Relaxed point defects in CdZn3Se4 (P-43m)

Each is one defect in a periodic cell, named by the atoms that it adds and removes. Nearby atoms may have rearranged, and its site needn't be the most stable one. Unless it was free, the lattice is the bulk crystal's, which may come from another functional.

One interstitial Co atom (Cd6CoSe24Zn18, charge +3, atomic moments summing to 3.5 μB), relaxed in r2SCAN:
49
Lattice="-5.783 -5.783 5.783 -5.783 5.783 5.783 -5.783 0 -11.566" pbc="T T T"
Se -7.305 1.465 -7.322
Zn -8.681 -2.741 -5.788
Cd -5.791 -0.006 -5.768
Zn -8.679 2.745 -5.788
Se -10.011 -4.354 -4.348
Se -7.273 -1.527 -4.262
Se -10.077 1.468 -4.276
Zn -11.444 3.011 -3.025
Zn -8.643 -0.004 -2.92
Zn -2.922 -0.026 -2.897
Zn -11.717 -2.77 -2.789
Zn -5.626 2.744 -2.759
Se -10 -1.576 -1.587
Se -7.275 -4.269 -1.514
Se -15.783 -1.456 -1.455
Se -4.289 -1.51 -1.521
Se -13.141 1.434 -1.458
Se -7.31 1.524 -1.542
Se -10.065 4.252 -1.49
Zn -8.648 -2.91 0.006
Co -14.467 -0.003 -0.015
Cd -11.345 -0.029 -0.03
Cd -5.793 0 -0.021
Cd -0.238 -0.03 -0.005
Zn -8.659 2.874 0.002
Se -13.14 -1.455 1.43
Se -10.045 -4.281 1.48
Se -7.298 -1.51 1.484
Se -10.021 1.517 1.524
Se -4.282 1.527 1.506
Se -7.318 4.29 1.488
Se -1.588 -1.575 1.553
Zn -5.981 2.723 2.719
Zn -5.829 -2.904 2.858
Zn -8.652 -0.026 2.869
Zn -2.958 -0.009 2.882
Zn -11.544 2.872 2.893
Zn -14.448 -0.008 3.036
Se -7.349 -4.258 4.232
Se -4.307 -1.536 4.238
Se -10.052 -1.489 4.256
Se -7.326 1.499 4.286
Zn -8.719 -2.9 5.747
Cd -5.791 -0.012 5.735
Zn -8.727 2.877 5.745
Cd -11.573 -0.023 5.766
Se -7.31 -1.526 7.24
Se -10.097 1.519 7.267
Zn -8.703 0.001 8.499

One interstitial Co atom (Cd6CoSe24Zn18, charge +1, atomic moments summing to 1.9 μB), loosely relaxed in r2SCAN:
49
Lattice="-5.783 -5.783 5.783 -5.783 5.783 5.783 -5.783 0 -11.566" pbc="T T T"
Se -7.293 -1.506 -10.035
Se -7.299 1.519 -7.277
Zn -8.765 -2.797 -5.889
Cd -5.794 0.015 -5.768
Zn -8.694 2.895 -5.784
Se -10.042 -4.267 -4.271
Se -13.081 -1.51 -4.265
Se -7.308 -1.52 -4.26
Se -10.061 1.516 -4.265
Zn -11.589 -2.887 -2.88
Zn -8.696 0.017 -2.871
Zn -2.867 0.034 -2.897
Zn -11.583 2.88 -2.894
Zn -5.784 2.892 -2.876
Zn -5.677 -2.792 -2.8
Se -7.289 -4.271 -1.523
Se -10.038 -1.54 -1.529
Se -4.229 -1.446 -1.46
Se -13.104 1.519 -1.476
Se -7.309 1.522 -1.509
Se -10.103 4.23 -1.464
Cd -11.528 -0.056 -0.05
Zn -8.687 -2.892 0.015
Cd -5.804 0.031 0.029
Zn -8.674 2.885 0.019
Se -10.066 -4.267 1.519
Se -13.095 -1.486 1.528
Se -7.312 -1.508 1.506
Se -10.101 1.518 1.53
Se -4.275 1.531 1.521
Se -7.307 4.279 1.511
Co -13.166 1.621 1.607
Zn -5.806 -2.898 2.878
Zn -8.688 -0.013 2.905
Zn -2.882 0.032 2.88
Zn -5.797 2.891 2.892
Zn -14.539 -0.099 2.974
Se -4.324 -1.452 4.227
Se -7.283 -4.259 4.288
Se -10.054 -1.523 4.273
Se -7.323 1.525 4.26
Se -4.276 4.261 4.268
Zn -8.677 -2.896 5.79
Cd -11.545 -0.019 5.788
Cd -5.822 0.031 5.791
Zn -8.665 2.888 5.805
Cd -5.783 5.762 5.772
Se -10.057 1.518 7.303
Zn -8.693 -0.016 8.677

One interstitial Co atom (Cd6CoSe24Zn18, charge -1), loosely relaxed in r2SCAN:
49
Lattice="-5.783 -5.783 5.783 -5.783 5.783 5.783 -5.783 0 -11.566" pbc="T T T"
Se -7.226 1.459 -7.388
Se -9.998 4.214 -7.344
Zn -8.581 -2.915 -5.869
Zn -8.636 2.752 -5.873
Cd -11.527 -0.078 -5.817
Cd -5.784 -0.033 -5.786
Se -10.187 -4.088 -4.4
Se -10.038 1.453 -4.318
Se -7.357 -1.451 -4.216
Co -8.118 -3.811 -3.448
Zn -11.52 2.844 -2.966
Zn -2.804 -0.011 -2.935
Zn -5.706 2.738 -2.936
Zn -11.505 -2.75 -2.818
Zn -8.789 -0.044 -2.775
Se -13.047 1.48 -1.655
Se -4.194 -1.505 -1.575
Se -7.25 1.45 -1.517
Se -10.066 4.192 -1.496
Se -7.162 -4.099 -1.385
Se -10.249 -1.32 -1.315
Zn -8.753 -2.764 -0.069
Cd -17.275 -0.061 -0.049
Cd -5.744 -0.079 -0.03
Zn -8.604 2.844 -0.038
Cd -12.295 0.589 0.732
Se -9.963 -4.332 1.445
Se -4.231 1.482 1.448
Se -13.062 -1.796 1.492
Se -7.258 -1.536 1.507
Se -9.915 1.486 1.491
Se -7.227 4.241 1.47
Zn -5.721 -2.9 2.848
Zn -2.833 -0.02 2.81
Zn -5.735 2.845 2.845
Zn -11.488 2.875 2.799
Zn -14.446 -0.192 2.88
Zn -8.596 -0.026 2.874
Se -7.216 -4.292 4.229
Se -10.005 -1.575 4.198
Se -4.201 -1.507 4.197
Se -7.232 1.486 4.256
Zn -8.624 -2.934 5.727
Cd -11.512 -0.071 5.699
Zn -8.642 2.869 5.723
Se -10.041 1.494 7.224
Se -7.25 4.237 7.229
Se -7.305 -1.531 7.25
Zn -8.675 -0.019 8.597

One interstitial Co atom (Cd6CoSe24Zn18, charge -3), loosely relaxed in r2SCAN:
49
Lattice="-5.783 -5.783 5.783 -5.783 5.783 5.783 -5.783 0 -11.566" pbc="T T T"
Se -9.945 -1.641 -7.292
Se -7.333 1.411 -7.346
Zn -8.347 -3.159 -5.912
Zn -8.677 2.736 -5.85
Cd -11.409 -5.621 -5.696
Cd -11.449 -0.162 -5.735
Cd -5.86 -0.1 -5.72
Se -10.08 1.512 -4.292
Se -4.232 1.399 -4.243
Se -10.206 -4.03 -4.079
Se -7.475 -1.321 -4.085
Co -7.856 -3.684 -3.719
Zn -11.531 2.971 -3.007
Zn -2.838 -0.066 -2.874
Zn -5.749 2.711 -2.911
Zn -11.632 -2.725 -2.698
Zn -8.861 0.031 -2.69
Se -12.973 1.382 -1.939
Se -4.268 -1.607 -1.599
Se -15.809 -1.476 -1.499
Se -7.259 1.496 -1.45
Se -10.016 4.302 -1.546
Se -7.526 -4.042 -1.376
Se -10.349 -1.255 -1.221
Cd -5.788 -0.133 -0.05
Zn -8.56 2.967 -0.025
Zn -8.889 -2.728 0.066
Cd -12.187 0.622 0.629
Se -13.011 -1.866 1.432
Se -1.494 -1.442 1.402
Se -9.66 1.428 1.456
Se -4.31 1.464 1.477
Se -7.168 4.328 1.502
Se -7.242 -1.565 1.581
Zn -11.47 2.674 2.624
Zn -14.273 -0.068 2.687
Zn -2.921 -0.067 2.845
Zn -5.731 -2.935 2.905
Zn -5.74 2.9 2.911
Zn -8.491 -0.014 2.959
Se -10.076 -1.506 4.219
Se -7.279 -4.3 4.272
Se -7.157 1.492 4.368
Cd -11.678 0.128 5.567
Zn -8.73 -2.929 5.723
Zn -8.644 2.905 5.742
Se -7.374 -1.578 7.218
Se -10.103 1.518 7.174
Zn -8.74 -0.03 8.481

One interstitial Co atom (Cd6CoSe24Zn18, charge -2, atomic moments summing to 1 μB), relaxed in r2SCAN:
49
Lattice="-5.783 -5.783 5.783 -5.783 5.783 5.783 -5.783 0 -11.566" pbc="T T T"
Se -7.254 1.425 -7.394
Se -9.93 -1.585 -7.32
Zn -8.628 2.716 -5.874
Zn -8.448 -3.069 -5.83
Cd -11.483 -0.129 -5.803
Cd -5.787 -0.062 -5.788
Se -10.275 -4.027 -4.312
Se -10.054 1.468 -4.324
Se -7.398 -1.374 -4.175
Co -8.07 -3.781 -3.509
Zn -11.527 2.888 -3.011
Zn -2.813 -0.047 -2.91
Zn -5.708 2.709 -2.94
Zn -11.59 -2.702 -2.782
Zn -8.816 -0.001 -2.744
Se -12.998 1.435 -1.79
Se -4.241 -1.568 -1.621
Se -15.776 -1.544 -1.542
Se -7.236 1.46 -1.49
Se -10.022 4.222 -1.538
Se -7.272 -4.034 -1.307
Se -10.273 -1.303 -1.288
Zn -8.796 -2.72 0.027
Cd -5.744 -0.117 -0.049
Cd -17.249 0.002 -0.016
Zn -8.563 2.883 -0.028
Cd -12.304 0.645 0.737
Se -12.994 -1.865 1.424
Se -9.967 -4.369 1.475
Se -9.794 1.452 1.461
Se -4.26 1.466 1.453
Se -7.19 4.268 1.485
Se -7.23 -1.526 1.566
Zn -11.534 2.742 2.682
Zn -14.345 -0.191 2.777
Zn -2.873 -0.049 2.818
Zn -5.702 -2.909 2.882
Zn -8.548 -0.002 2.917
Zn -5.727 2.858 2.869
Se -7.24 -4.296 4.234
Se -10.028 -1.554 4.198
Se -7.19 1.492 4.311
Cd -11.565 -0.013 5.649
Zn -8.666 -2.939 5.719
Zn -8.656 2.891 5.714
Se -7.358 -1.526 7.219
Se -10.068 1.511 7.193
Se -7.27 4.274 7.197
Zn -8.705 0 8.545

One interstitial Co atom (Cd6CoSe24Zn18, atomic moments summing to 1.1 μB), loosely relaxed in r2SCAN:
49
Lattice="-5.783 -5.783 5.783 -5.783 5.783 5.783 -5.783 0 -11.566" pbc="T T T"
Se -7.317 1.498 -7.275
Zn -8.73 -2.826 -5.899
Cd -11.575 -0.01 -5.769
Cd -5.78 -0.049 -5.765
Zn -8.682 2.912 -5.793
Cd -11.533 5.755 -5.774
Se -10.077 -4.157 -4.304
Se -7.433 -1.485 -4.278
Se -10.117 1.585 -4.302
Zn -11.674 -2.882 -2.917
Zn -2.913 0.022 -2.881
Zn -14.449 0.067 -2.879
Zn -8.733 0.116 -2.935
Zn -11.595 2.945 -2.892
Zn -5.836 2.898 -2.912
Co -8.247 -3.251 -2.739
Se -10.049 -1.533 -1.593
Se -4.31 -1.523 -1.567
Se -10.046 4.312 -1.551
Se -13.058 1.538 -1.495
Se -7.316 1.53 -1.515
Zn -8.707 -2.958 -0.016
Cd -11.543 -0.032 0
Cd -5.801 -0.026 -0.034
Zn -8.689 2.927 -0.034
Se -10.106 -4.273 1.53
Se -13.105 -1.49 1.507
Se -7.351 -1.502 1.471
Se -1.544 -1.468 1.511
Se -10.028 1.513 1.476
Se -4.308 1.54 1.472
Se -7.327 4.245 1.555
Zn -5.849 -2.863 2.848
Zn -8.651 0.037 2.87
Zn -14.372 0.086 2.927
Zn -2.932 0.058 2.861
Zn -11.593 2.739 2.908
Zn -5.802 2.876 2.912
Se -10.012 -1.55 4.201
Se -4.333 -1.462 4.192
Se -7.269 -4.284 4.272
Se -7.307 1.52 4.296
Se -12.928 1.331 4.623
Zn -8.666 -2.909 5.749
Zn -8.693 2.947 5.746
Cd -11.308 -0.249 5.999
Se -7.359 -1.484 7.282
Se -10.03 1.577 7.315
Se -10.039 -1.497 10.025

One interstitial Co atom (Cd6CoSe24Zn18, charge +2, atomic moments summing to 2.7 μB), relaxed in r2SCAN:
49
Lattice="-5.783 -5.783 5.783 -5.783 5.783 5.783 -5.783 0 -11.566" pbc="T T T"
Se -7.307 -1.511 -10.03
Se -7.35 1.49 -7.287
Zn -8.682 -2.885 -5.909
Cd -5.685 0.1 -5.886
Zn -8.702 2.894 -5.79
Se -10.079 -4.291 -4.283
Se -7.273 -1.497 -4.282
Se -10.076 1.524 -4.294
Zn -11.725 -2.894 -2.903
Co -8.664 -2.908 -2.899
Zn -2.875 -0.004 -2.874
Zn -8.677 0.136 -2.891
Zn -11.57 2.888 -2.915
Zn -5.79 2.892 -2.866
Se -7.275 -4.292 -1.493
Se -10.076 -1.511 -1.51
Se -4.247 -1.499 -1.49
Se -13.073 1.5 -1.546
Se -7.277 1.522 -1.488
Se -10.063 4.226 -1.501
Cd -5.765 0.001 0.013
Zn -8.649 2.892 0.008
Zn -8.672 -2.887 0.131
Cd -11.651 0.091 0.089
Se -13.069 -1.551 1.496
Se -7.275 -1.498 1.527
Se -10.006 1.492 1.503
Se -4.28 1.529 1.508
Se -7.309 4.271 1.525
Se -10.066 -4.282 1.554
Zn -5.787 -2.9 2.893
Zn -14.457 -0.127 2.892
Zn -8.64 -0.002 2.917
Zn -2.934 0 2.861
Zn -11.422 2.888 2.896
Zn -5.787 2.88 2.893
Se -10.044 -1.515 4.247
Se -7.305 -4.245 4.267
Se -4.293 -1.499 4.256
Se -7.293 1.526 4.273
Cd -5.902 5.672 5.667
Zn -8.691 -2.899 5.782
Cd -5.8 0.003 5.767
Zn -8.658 2.884 5.783
Cd -11.443 -0.113 5.9
Se -7.326 -1.491 7.269
Se -10.048 1.542 7.301
Zn -8.697 -0.001 8.658
Se -10.042 -1.514 10.041

One interstitial Co atom (Cd6CoSe24Zn18, charge +4, atomic moments summing to 4.2 μB), relaxed in r2SCAN:
49
Lattice="-5.783 -5.783 5.783 -5.783 5.783 5.783 -5.783 0 -11.566" pbc="T T T"
Se -7.307 1.462 -7.328
Zn -8.684 -2.729 -5.79
Cd -5.801 -0.003 -5.767
Zn -8.678 2.736 -5.795
Se -9.995 -4.372 -4.35
Se -7.277 -1.522 -4.266
Se -10.07 1.465 -4.278
Zn -11.417 3.027 -3.051
Zn -8.64 -0.008 -2.926
Zn -2.924 -0.028 -2.9
Zn -11.728 -2.77 -2.779
Zn -5.603 2.722 -2.754
Se -9.996 -1.585 -1.591
Se -7.318 1.536 -1.551
Se -7.284 -4.26 -1.515
Se -4.293 -1.506 -1.526
Se -13.16 1.42 -1.456
Se -10.072 4.251 -1.484
Se -15.789 -1.452 -1.435
Zn -8.636 -2.902 0.022
Co -14.466 0.009 -0.016
Cd -11.34 -0.04 -0.03
Cd -5.793 0.007 -0.019
Cd -0.248 -0.035 -0.003
Zn -8.658 2.879 0.007
Se -13.145 -1.449 1.413
Se -10.039 -4.283 1.473
Se -7.29 -1.5 1.497
Se -10.027 1.524 1.525
Se -4.279 1.543 1.513
Se -7.319 4.292 1.491
Se -1.593 -1.58 1.559
Zn -5.983 2.729 2.73
Zn -5.814 -2.904 2.87
Zn -8.658 -0.021 2.869
Zn -2.965 -0.008 2.885
Zn -11.558 2.878 2.884
Zn -14.436 -0.036 3.047
Se -7.346 -4.258 4.229
Se -4.307 -1.529 4.241
Se -10.055 -1.484 4.253
Se -7.331 1.504 4.285
Zn -8.72 -2.896 5.738
Cd -5.789 -0.008 5.729
Zn -8.734 2.876 5.739
Cd -11.573 -0.026 5.769
Se -7.302 -1.533 7.233
Se -10.087 1.519 7.275
Zn -8.711 -0.037 8.497
